Relaxed structures from a DFT study of B on Si's site in Si (Fd-3m)

They can include metastable forms and reference structures, such as a clean host or a free molecule. Learned potentials proposed many of the starting structures, and made any amorphous part.

A periodic cell (BSi255, charge -1), relaxed in HSE06:
256
Lattice="-10.8781 10.8781 10.8781 10.8781 -10.8781 10.8781 10.8781 10.8781 -10.8781" pbc="T T T"
Si 9.518 9.518 -9.52
Si 8.158 10.878 -8.158
Si 6.798 9.517 -6.798
Si 12.235 9.516 -6.798
Si 10.875 5.438 -5.437
Si 8.157 8.156 -5.437
Si 5.444 10.879 -5.433
Si 14.956 4.091 -4.067
Si 6.794 6.792 -4.083
Si 12.235 6.8 -4.075
Si 4.079 9.517 -4.079
Si 9.519 9.516 -4.075
Si 6.81 12.237 -4.067
Si 4.081 14.962 -4.081
Si 10.875 2.722 -2.72
Si 16.319 2.721 -2.718
Si 8.158 5.439 -2.719
Si 13.599 5.459 -2.7
Si 5.44 8.156 -2.72
Si 10.881 8.163 -2.712
Si 2.719 10.878 -2.719
Si 8.178 10.881 -2.699
Si 5.44 13.6 -2.718
Si 14.958 1.361 -1.359
Si 6.795 4.076 -1.366
Si 12.235 4.084 -1.358
Si 4.077 6.788 -1.371
Si 9.518 6.799 -1.36
Si 1.357 9.518 -1.359
Si 6.803 9.516 -1.358
Si 4.08 12.239 -1.359
Si 12.236 9.517 -1.342
Si 2.719 2.719 -0.003
Si 8.157 2.722 -0.001
Si 13.597 2.723 0.001
Si 5.441 5.438 -0.002
Si 10.882 5.447 0.005
Si 2.72 8.153 -0.005
Si 8.165 8.163 0.004
Si 5.442 10.878 0.001
Si 2.718 13.604 -0.005
Si 9.518 -1.361 1.36
Si 1.357 1.362 1.359
Si 6.798 1.36 1.359
Si 12.235 1.361 1.358
Si 17.676 1.361 1.359
Si 4.079 4.079 1.359
Si 9.52 4.084 1.358
Si 14.954 4.087 1.363
Si 1.357 6.799 1.36
Si 6.803 6.8 1.358
Si 12.237 6.818 1.359
Si 4.08 9.516 1.358
Si 9.537 9.518 1.359
Si 1.358 12.24 1.358
Si 6.806 12.235 1.363
Si 4.081 14.957 1.359
Si 1.359 17.677 1.358
Si 2.719 0 2.72
Si 8.158 0 2.72
Si 13.597 0 2.72
Si -0.007 2.725 2.719
Si 5.444 2.725 2.721
Si 10.878 2.723 2.721
Si 16.316 2.723 2.719
Si 2.719 5.439 2.72
Si 8.178 5.459 2.723
Si 13.597 5.455 2.72
Si -0.004 8.159 2.72
Si 5.442 8.16 2.72
Si 10.935 8.216 2.735
Si 2.719 10.878 2.72
Si 8.174 10.878 2.72
Si -0.004 13.597 2.721
Si 5.442 13.597 2.719
Si 2.719 16.317 2.72
Si -0.007 19.031 2.721
Si 4.079 -4.079 4.081
Si 9.519 -4.083 4.082
Si 6.798 -1.36 4.081
Si 12.234 -1.36 4.083
Si -1.36 1.36 4.081
Si 4.081 1.362 4.081
Si 9.518 1.362 4.08
Si 14.959 1.361 4.082
Si -4.081 4.084 4.081
Si 1.359 4.079 4.081
Si 6.81 4.091 4.078
Si 12.24 4.087 4.077
Si -1.364 6.8 4.082
Si 4.081 6.799 4.08
Si 9.552 6.833 4.07
Si 1.359 9.516 4.083
Si 6.806 9.521 4.076
Si -1.367 12.235 4.077
Si 4.08 12.24 4.082
Si 1.358 14.957 4.08
Si -1.372 17.665 4.078
Si 5.441 -5.438 5.441
Si 2.719 -2.719 5.443
Si 8.157 -2.722 5.442
Si 13.597 -2.723 5.439
Si 0 0 5.442
Si 5.437 -0.001 5.443
Si 10.871 -0.001 5.446
Si -2.719 2.722 5.441
Si 2.718 2.718 5.443
Si 8.159 2.722 5.442
Si 13.596 2.723 5.439
Si -0.002 5.438 5.442
Si 5.441 5.44 5.442
Si 10.881 5.45 5.436
Si -2.727 8.163 5.436
Si 2.718 8.152 5.446
Si 8.169 8.162 5.436
Si -0.004 10.878 5.439
Si 5.442 10.878 5.438
Si -2.731 13.594 5.436
Si 2.72 13.603 5.446
Si 9.518 -6.799 6.799
Si 6.794 -4.076 6.806
Si 12.235 -4.083 6.798
Si 4.075 -1.357 6.806
Si 9.506 -1.358 6.811
Si 1.362 1.356 6.807
Si 6.796 1.362 6.804
Si 12.237 1.362 6.799
Si -1.357 4.076 6.806
Si 4.081 4.077 6.803
Si 9.522 4.086 6.795
Si -4.08 6.799 6.799
Si 1.361 6.787 6.811
Si 6.805 6.803 6.795
Si 12.247 6.833 6.765
Si -1.364 9.516 6.798
Si 4.081 9.518 6.799
Si 9.552 9.528 6.765
Si -4.114 12.229 6.765
Si 1.358 12.238 6.799
Si 6.803 12.24 6.798
Si -1.367 14.954 6.796
Si 13.6 -5.459 8.139
Si 13.595 5.459 8.139
Si 10.881 8.162 8.148
Si -2.74 10.881 8.139
Si 8.178 10.875 8.139
Si -5.443 13.594 8.148
Si 8.158 -5.439 8.159
Si 5.435 -2.716 8.17
Si 10.875 -2.721 8.16
Si 2.719 0 8.174
Si 8.138 -0.002 8.179
Si 0.003 2.716 8.169
Si 5.435 2.716 8.166
Si 10.875 2.722 8.158
Si -2.72 5.439 8.159
Si 2.717 5.419 8.179
Si 8.159 5.44 8.159
Si -5.444 8.163 8.151
Si -0.002 8.156 8.16
Si 5.441 8.156 8.158
Si 2.719 10.878 8.159
Si 6.795 -6.792 9.522
Si 12.235 -6.8 9.514
Si 9.511 -4.076 9.523
Si 4.08 1.361 9.537
Si 9.514 1.362 9.521
Si -4.073 4.076 9.522
Si 6.799 4.08 9.519
Si 12.239 4.091 9.507
Si -6.797 6.801 9.514
Si -1.357 6.792 9.523
Si 4.081 6.795 9.52
Si 9.522 6.803 9.512
Si -4.081 9.517 9.514
Si 1.359 9.517 9.519
Si 6.81 9.52 9.507
Si -6.802 12.235 9.511
Si -1.372 12.237 9.508
Si 4.069 -4.045 9.553
Si 6.763 -1.351 9.553
Si -1.326 1.351 9.553
Si 1.368 4.044 9.554
Si 8.157 -8.157 10.876
Si 5.435 -5.428 10.882
Si 10.875 -5.438 10.876
Si 2.735 -2.662 10.935
Si 8.147 -2.716 10.882
Si 0.058 0.016 10.935
Si 5.381 -0.015 10.936
Si 10.874 0 10.88
Si -2.709 2.716 10.882
Si 2.704 2.662 10.936
Si 8.151 2.716 10.883
Si -5.437 5.438 10.876
Si 0.003 5.428 10.882
Si 5.435 5.432 10.882
Si 10.876 5.44 10.876
Si -8.16 8.16 10.875
Si -2.719 8.157 10.877
Si 2.719 8.155 10.88
Si 8.159 8.156 10.876
Si -5.44 10.879 10.875
Si -0.007 10.879 10.873
Si 5.444 10.877 10.873
Si 9.506 -6.788 12.239
Si 6.764 -4.045 12.248
Si 9.51 -1.357 12.242
Si 6.781 1.36 12.237
Si -1.326 4.045 12.248
Si 4.08 4.062 12.237
Si 9.514 4.078 12.236
Si -4.068 6.787 12.24
Si 1.362 6.791 12.242
Si 6.797 6.795 12.237
Si -6.797 9.516 12.237
Si 4.081 9.518 12.236
Si 3.919 -1.2 12.398
Si 1.52 1.2 12.398
Si 8.138 -5.419 13.596
Si 5.381 -2.661 13.582
B 2.72 0 13.598
Si 8.143 0 13.598
Si 0.057 2.662 13.582
Si 5.381 2.662 13.612
Si -2.7 5.419 13.596
Si 2.719 5.424 13.598
Si 8.138 5.419 13.6
Si -5.434 8.153 13.597
Si 0 8.155 13.598
Si 5.437 8.155 13.599
Si 1.519 -1.2 14.798
Si 3.919 1.2 14.798
Si 6.764 4.045 14.949
Si 4.08 -4.061 14.958
Si 6.78 -1.361 14.959
Si -1.341 1.361 14.958
Si -4.075 4.078 14.96
Si 1.358 4.061 14.959
Si 4.075 6.791 14.955
Si 5.435 -5.432 16.313
Si 2.704 -2.662 16.26
Si 0.057 -0.015 16.26
Si 5.382 0.016 16.26
Si -2.713 2.715 16.313
Si 2.735 2.663 16.26
Si 0.004 5.432 16.313
Si 5.435 5.428 16.314
Si 4.069 4.045 17.643
Si 4.08 -1.36 17.658
Si 1.359 1.361 17.658
Si 2.719 0 19.022
Si 0.004 2.715 19.029
Si 1.362 -1.357 20.389
Si -1.359 1.362 20.392
Si 0 0 21.753

A periodic cell (BSi255, charge -1), relaxed in DD-r2SCAN (8.5% exact exchange):
256
Lattice="-10.8755 10.8755 10.8755 10.8755 -10.8755 10.8755 10.8755 10.8755 -10.8755" pbc="T T T"
Si 9.516 9.516 -9.518
Si 8.156 10.875 -8.156
Si 6.796 9.514 -6.797
Si 12.232 9.513 -6.796
Si 10.873 5.437 -5.436
Si 8.155 8.154 -5.436
Si 5.443 10.876 -5.432
Si 14.952 4.09 -4.067
Si 6.793 6.791 -4.082
Si 12.232 6.799 -4.074
Si 4.078 9.514 -4.078
Si 9.517 9.514 -4.074
Si 6.808 12.234 -4.067
Si 4.08 14.958 -4.08
Si 10.873 2.721 -2.72
Si 16.315 2.721 -2.718
Si 8.156 5.437 -2.719
Si 13.596 5.457 -2.699
Si 5.439 8.154 -2.72
Si 10.879 8.161 -2.712
Si 2.718 10.875 -2.719
Si 8.175 10.878 -2.699
Si 5.439 13.596 -2.718
Si 14.954 1.361 -1.359
Si 6.793 4.074 -1.366
Si 12.232 4.082 -1.358
Si 4.076 6.786 -1.37
Si 9.515 6.797 -1.359
Si 1.357 9.516 -1.359
Si 6.801 9.514 -1.358
Si 4.079 12.235 -1.359
Si 12.234 9.515 -1.341
Si 2.719 2.718 -0.003
Si 8.155 2.721 -0.002
Si 13.594 2.722 0.001
Si 5.439 5.437 -0.002
Si 10.879 5.445 0.004
Si 2.719 8.151 -0.006
Si 8.163 8.161 0.004
Si 5.441 10.876 0.001
Si 2.717 13.6 -0.006
Si 9.516 -1.361 1.359
Si 1.356 1.362 1.359
Si 6.796 1.36 1.358
Si 12.232 1.36 1.357
Si 17.672 1.361 1.359
Si 4.078 4.078 1.358
Si 9.517 4.082 1.358
Si 14.95 4.086 1.363
Si 1.357 6.797 1.359
Si 6.801 6.799 1.358
Si 12.234 6.815 1.359
Si 4.079 9.514 1.357
Si 9.534 9.515 1.359
Si 1.358 12.237 1.357
Si 6.804 12.232 1.363
Si 4.079 14.954 1.359
Si 1.358 17.673 1.358
Si 2.718 0 2.719
Si 8.156 0 2.719
Si 13.594 0 2.719
Si -0.006 2.725 2.718
Si 5.443 2.725 2.72
Si 10.876 2.722 2.719
Si 16.312 2.722 2.719
Si 2.718 5.438 2.719
Si 8.176 5.457 2.721
Si 13.594 5.453 2.719
Si -0.004 8.158 2.719
Si 5.441 8.158 2.719
Si 10.932 8.213 2.734
Si 2.718 10.875 2.719
Si 8.171 10.875 2.719
Si -0.004 13.593 2.719
Si 5.441 13.593 2.719
Si 2.718 16.313 2.719
Si -0.007 19.026 2.72
Si 4.078 -4.078 4.08
Si 9.517 -4.083 4.081
Si 6.796 -1.36 4.08
Si 12.232 -1.36 4.081
Si -1.36 1.36 4.08
Si 4.08 1.362 4.079
Si 9.516 1.361 4.079
Si 14.956 1.36 4.081
Si -4.08 4.082 4.081
Si 1.358 4.078 4.08
Si 6.808 4.09 4.077
Si 12.237 4.086 4.076
Si -1.364 6.799 4.081
Si 4.08 6.797 4.079
Si 9.55 6.831 4.069
Si 1.358 9.514 4.081
Si 6.804 9.519 4.076
Si -1.367 12.232 4.076
Si 4.079 12.237 4.081
Si 1.357 14.954 4.079
Si -1.371 17.661 4.077
Si 5.439 -5.437 5.44
Si 2.719 -2.718 5.441
Si 8.155 -2.721 5.44
Si 13.594 -2.722 5.437
Si 0 0 5.441
Si 5.436 0 5.441
Si 10.869 -0.001 5.444
Si -2.719 2.721 5.44
Si 2.718 2.718 5.441
Si 8.157 2.721 5.44
Si 13.593 2.722 5.437
Si -0.003 5.437 5.44
Si 5.439 5.439 5.44
Si 10.879 5.449 5.434
Si -2.727 8.161 5.434
Si 2.717 8.151 5.444
Si 8.167 8.16 5.434
Si -0.004 10.876 5.437
Si 5.441 10.875 5.437
Si -2.73 13.591 5.434
Si 2.719 13.6 5.444
Si 9.515 -6.797 6.798
Si 6.793 -4.075 6.804
Si 12.232 -4.083 6.796
Si 4.075 -1.357 6.805
Si 9.504 -1.358 6.809
Si 1.362 1.356 6.805
Si 6.795 1.361 6.802
Si 12.234 1.361 6.797
Si -1.356 4.074 6.804
Si 4.08 4.077 6.802
Si 9.519 4.085 6.794
Si -4.079 6.797 6.798
Si 1.36 6.786 6.809
Si 6.803 6.801 6.794
Si 12.244 6.831 6.763
Si -1.364 9.514 6.796
Si 4.08 9.516 6.797
Si 9.55 9.525 6.763
Si -4.113 12.226 6.764
Si 1.357 12.235 6.797
Si 6.801 12.237 6.796
Si -1.367 14.95 6.794
Si 13.596 -5.457 8.137
Si 13.592 5.457 8.137
Si -5.442 8.161 8.15
Si 10.879 8.16 8.146
Si -2.739 10.878 8.137
Si 8.176 10.873 8.137
Si -5.442 13.591 8.146
Si 8.156 -5.437 8.157
Si 5.434 -2.715 8.168
Si 10.873 -2.721 8.158
Si 2.718 0 8.172
Si 8.137 -0.002 8.176
Si 0.003 2.715 8.168
Si 5.433 2.715 8.164
Si 10.873 2.721 8.156
Si -2.719 5.437 8.157
Si 2.716 5.418 8.176
Si 8.157 5.438 8.156
Si -0.003 8.154 8.158
Si 5.439 8.155 8.156
Si 2.718 10.875 8.157
Si 9.517 -9.514 9.512
Si 6.793 -6.791 9.52
Si 12.232 -6.799 9.512
Si 9.509 -4.075 9.52
Si 4.079 1.36 9.534
Si 9.511 1.361 9.518
Si -4.072 4.074 9.52
Si 6.797 4.078 9.516
Si 12.236 4.09 9.505
Si -6.796 6.799 9.512
Si -1.356 6.791 9.52
Si 4.08 6.793 9.518
Si 9.519 6.801 9.51
Si -4.08 9.514 9.512
Si 1.358 9.514 9.517
Si 6.808 9.517 9.505
Si -6.801 12.232 9.509
Si -1.371 12.234 9.505
Si 4.069 -4.045 9.55
Si 6.763 -1.35 9.55
Si -1.326 1.35 9.55
Si 1.368 4.044 9.55
Si 8.155 -8.155 10.874
Si 5.434 -5.427 10.879
Si 10.873 -5.437 10.874
Si 2.733 -2.662 10.932
Si 8.145 -2.715 10.879
Si 0.056 0.015 10.932
Si 5.381 -0.015 10.932
Si 10.872 0 10.877
Si -2.709 2.715 10.879
Si 2.703 2.662 10.932
Si 8.149 2.715 10.88
Si -5.436 5.437 10.874
Si 0.003 5.427 10.879
Si 5.433 5.431 10.88
Si 10.873 5.439 10.874
Si -8.158 8.158 10.872
Si -2.719 8.154 10.874
Si 2.718 8.153 10.877
Si 8.157 8.155 10.874
Si -5.439 10.876 10.872
Si -0.006 10.876 10.87
Si 5.443 10.874 10.87
Si 9.504 -6.786 12.236
Si 6.763 -4.045 12.244
Si 9.508 -1.357 12.238
Si 6.779 1.36 12.234
Si -1.326 4.044 12.244
Si 4.079 4.06 12.234
Si 9.511 4.077 12.233
Si -4.068 6.786 12.237
Si 1.362 6.79 12.238
Si 6.795 6.793 12.233
Si -6.795 9.514 12.234
Si 4.08 9.515 12.233
Si 3.92 -1.201 12.393
Si 1.517 1.201 12.393
Si 8.137 -5.418 13.592
Si 5.381 -2.662 13.58
B 2.718 0 13.594
Si 8.141 0 13.595
Si 0.056 2.662 13.58
Si 5.381 2.662 13.61
Si -2.7 5.418 13.592
Si 2.718 5.423 13.595
Si 8.137 5.418 13.597
Si -5.432 8.151 13.594
Si 0 8.153 13.594
Si 5.436 8.153 13.595
Si 1.517 -1.201 14.796
Si 3.92 1.201 14.796
Si 6.763 4.044 14.945
Si 4.079 -4.06 14.955
Si 6.779 -1.36 14.955
Si -1.342 1.36 14.955
Si -4.075 4.077 14.956
Si 1.358 4.06 14.955
Si 4.075 6.79 14.951
Si 5.433 -5.431 16.309
Si 2.704 -2.662 16.257
Si 0.056 -0.015 16.257
Si 5.381 0.015 16.257
Si -2.712 2.715 16.309
Si 2.733 2.662 16.257
Si 0.003 5.431 16.31
Si 5.434 5.427 16.31
Si 4.069 4.044 17.639
Si 4.079 -1.36 17.655
Si 1.358 1.36 17.655
Si 2.718 0 19.018
Si 0.004 2.715 19.025
Si 1.362 -1.357 20.384
Si 0 0 21.748

A periodic cell (BSi255, charge -1), relaxed in r2SCAN:
256
Lattice="-10.8885 10.8885 10.8885 10.8885 -10.8885 10.8885 10.8885 10.8885 -10.8885" pbc="T T T"
Si 9.527 9.527 -9.529
Si 8.166 10.888 -8.166
Si 6.805 9.526 -6.805
Si 12.246 9.525 -6.804
Si 10.886 5.443 -5.442
Si 8.165 8.164 -5.442
Si 5.45 10.889 -5.438
Si 14.97 4.094 -4.072
Si 6.801 6.799 -4.087
Si 12.247 6.807 -4.079
Si 4.083 9.526 -4.083
Si 9.528 9.525 -4.079
Si 6.816 12.248 -4.072
Si 4.085 14.976 -4.084
Si 10.886 2.724 -2.723
Si 16.334 2.724 -2.721
Si 8.165 5.444 -2.722
Si 13.612 5.464 -2.702
Si 5.446 8.164 -2.723
Si 10.892 8.17 -2.715
Si 2.722 10.888 -2.722
Si 8.185 10.891 -2.702
Si 5.446 13.613 -2.721
Si 14.972 1.363 -1.361
Si 6.801 4.079 -1.367
Si 12.247 4.087 -1.359
Si 4.081 6.794 -1.372
Si 9.527 6.805 -1.361
Si 1.359 9.527 -1.361
Si 6.809 9.525 -1.359
Si 4.084 12.25 -1.361
Si 2.722 2.721 -0.003
Si 8.165 2.724 -0.002
Si 13.61 2.725 0.001
Si 5.446 5.443 -0.002
Si 10.892 5.451 0.004
Si 2.723 8.16 -0.006
Si 8.173 8.17 0.004
Si 5.447 10.889 0.001
Si 2.721 13.616 -0.006
Si 9.527 -1.363 1.361
Si 1.358 1.363 1.36
Si 6.805 1.361 1.36
Si 12.246 1.362 1.359
Si 17.693 1.363 1.361
Si 4.083 4.083 1.36
Si 9.528 4.087 1.359
Si 14.968 4.091 1.364
Si 1.359 6.805 1.361
Si 6.809 6.807 1.359
Si 12.248 6.823 1.36
Si 4.084 9.525 1.359
Si 9.545 9.527 1.36
Si 6.812 12.247 1.364
Si 1.36 12.252 1.359
Si 4.084 14.971 1.361
Si 1.36 17.694 1.36
Si 2.722 0 2.722
Si 8.166 0 2.722
Si 13.61 0 2.722
Si -0.006 2.728 2.721
Si 5.45 2.728 2.723
Si 10.889 2.725 2.723
Si 16.331 2.725 2.722
Si 2.722 5.444 2.722
Si 8.185 5.464 2.725
Si 13.61 5.459 2.722
Si -0.004 8.167 2.722
Si 5.447 8.167 2.723
Si 10.945 8.223 2.737
Si 2.722 10.888 2.722
Si 8.181 10.888 2.722
Si -0.004 13.61 2.723
Si 5.447 13.61 2.722
Si 2.722 16.333 2.722
Si -0.007 19.049 2.723
Si 4.083 -4.083 4.085
Si 9.528 -4.087 4.085
Si 6.805 -1.362 4.085
Si 12.246 -1.362 4.086
Si -1.361 1.361 4.085
Si 4.085 1.364 4.084
Si 9.527 1.363 4.084
Si 14.974 1.362 4.086
Si -4.085 4.087 4.085
Si 1.36 4.083 4.085
Si 6.816 4.095 4.082
Si 12.252 4.091 4.08
Si -1.366 6.807 4.085
Si 4.084 6.805 4.084
Si 9.561 6.839 4.074
Si 1.36 9.525 4.086
Si 6.812 9.53 4.08
Si -1.369 12.246 4.08
Si 4.084 12.252 4.086
Si 1.359 14.971 4.084
Si -1.373 17.682 4.082
Si 5.446 -5.443 5.447
Si 2.722 -2.721 5.448
Si 8.165 -2.724 5.447
Si 13.61 -2.725 5.444
Si 0 0 5.448
Si 5.443 0 5.448
Si -2.722 2.724 5.447
Si 2.721 2.721 5.448
Si 8.167 2.724 5.447
Si 13.61 2.725 5.444
Si -0.003 5.443 5.447
Si 5.446 5.445 5.447
Si 10.892 5.455 5.441
Si -2.73 8.17 5.44
Si 8.177 8.17 5.441
Si -0.004 10.889 5.444
Si 5.447 10.888 5.444
Si -2.733 13.607 5.441
Si 10.882 -0.001 5.45
Si 2.721 8.16 5.45
Si 2.723 13.616 5.45
Si 9.527 -6.805 6.806
Si 6.801 -4.079 6.812
Si 12.247 -4.087 6.804
Si 4.08 -1.358 6.813
Si 9.515 -1.36 6.817
Si 1.363 1.358 6.813
Si 6.803 1.363 6.81
Si 12.249 1.363 6.805
Si -1.358 4.079 6.812
Si 4.085 4.082 6.81
Si 9.531 4.09 6.802
Si -4.083 6.805 6.806
Si 1.362 6.794 6.817
Si 6.811 6.809 6.802
Si 12.258 6.839 6.772
Si -1.366 9.525 6.804
Si 4.084 9.527 6.805
Si 9.561 9.537 6.771
Si -4.118 12.24 6.772
Si 1.359 12.25 6.805
Si 6.809 12.251 6.804
Si -1.368 14.968 6.802
Si 13.612 -5.464 8.147
Si 13.608 5.464 8.147
Si -2.742 10.891 8.147
Si 8.185 10.886 8.147
Si 8.165 -5.444 8.167
Si 5.44 -2.719 8.177
Si 10.886 -2.724 8.168
Si 2.722 0 8.181
Si 8.146 -0.002 8.186
Si 0.003 2.718 8.177
Si 5.44 2.718 8.174
Si 10.886 2.724 8.166
Si -2.722 5.444 8.167
Si 2.719 5.425 8.186
Si 8.166 5.445 8.166
Si -5.449 8.17 8.159
Si -0.003 8.164 8.168
Si 5.446 8.164 8.166
Si 10.892 8.17 8.156
Si 2.722 10.888 8.167
Si -5.448 13.607 8.156
Si 9.528 -9.525 9.523
Si 6.801 -6.799 9.531
Si 12.247 -6.807 9.524
Si 9.52 -4.079 9.531
Si 1.36 -1.362 9.546
Si 4.083 1.362 9.546
Si 9.523 1.363 9.529
Si -4.077 4.079 9.531
Si 6.805 4.083 9.527
Si 12.25 4.095 9.516
Si -6.804 6.807 9.524
Si -1.358 6.799 9.532
Si 4.085 6.801 9.529
Si 9.531 6.809 9.521
Si -4.085 9.525 9.524
Si 1.36 9.526 9.528
Si 6.816 9.529 9.516
Si -6.809 12.247 9.52
Si -1.373 12.248 9.516
Si 4.073 -4.049 9.562
Si 6.771 -1.352 9.562
Si -1.328 1.352 9.562
Si 1.37 4.049 9.562
Si 8.165 -8.164 10.887
Si 5.44 -5.434 10.892
Si 10.886 -5.443 10.887
Si 2.737 -2.665 10.945
Si 8.155 -2.719 10.892
Si 0.056 0.015 10.945
Si 5.387 -0.015 10.945
Si 10.885 0 10.89
Si -2.712 2.718 10.892
Si 2.707 2.665 10.945
Si 8.159 2.718 10.893
Si -5.443 5.443 10.887
Si 0.003 5.433 10.892
Si 5.44 5.437 10.893
Si 10.886 5.445 10.886
Si -8.167 8.167 10.885
Si -2.722 8.164 10.887
Si 2.721 8.163 10.89
Si 8.167 8.164 10.886
Si -5.446 10.889 10.885
Si -0.006 10.889 10.883
Si 5.45 10.887 10.883
Si 6.787 1.362 12.249
Si 4.083 4.065 12.249
Si 9.523 4.082 12.248
Si 6.803 6.801 12.248
Si -6.803 9.525 12.249
Si 4.085 9.526 12.247
Si 9.515 -6.794 12.251
Si 6.771 -4.049 12.259
Si 9.52 -1.358 12.253
Si -1.328 4.049 12.259
Si -4.072 6.794 12.251
Si 1.363 6.798 12.253
Si 3.924 -1.203 12.408
Si 1.519 1.203 12.408
Si 8.146 -5.425 13.609
Si 5.387 -2.665 13.596
B 2.722 0 13.611
Si 8.151 0 13.611
Si 0.056 2.665 13.596
Si 5.387 2.665 13.626
Si -2.703 5.425 13.609
Si 2.722 5.429 13.611
Si 8.146 5.425 13.613
Si -5.439 8.16 13.61
Si 0 8.163 13.611
Si 5.443 8.163 13.611
Si 1.519 -1.203 14.813
Si 3.924 1.203 14.813
Si 4.083 -4.065 14.973
Si 6.787 -1.362 14.973
Si -1.343 1.362 14.973
Si 6.771 4.049 14.963
Si -4.08 4.082 14.974
Si 1.36 4.065 14.973
Si 4.08 6.798 14.969
Si 5.44 -5.437 16.329
Si 2.707 -2.665 16.276
Si 0.056 -0.015 16.276
Si 5.387 0.015 16.276
Si -2.715 2.718 16.329
Si 2.737 2.665 16.276
Si 0.004 5.437 16.329
Si 5.44 5.433 16.329
Si 4.083 -1.362 17.676
Si 1.36 1.362 17.676
Si 4.073 4.049 17.66
Si 2.722 0 19.04
Si 0.004 2.718 19.048
Si 1.364 -1.358 20.409
Si 0 0 21.774
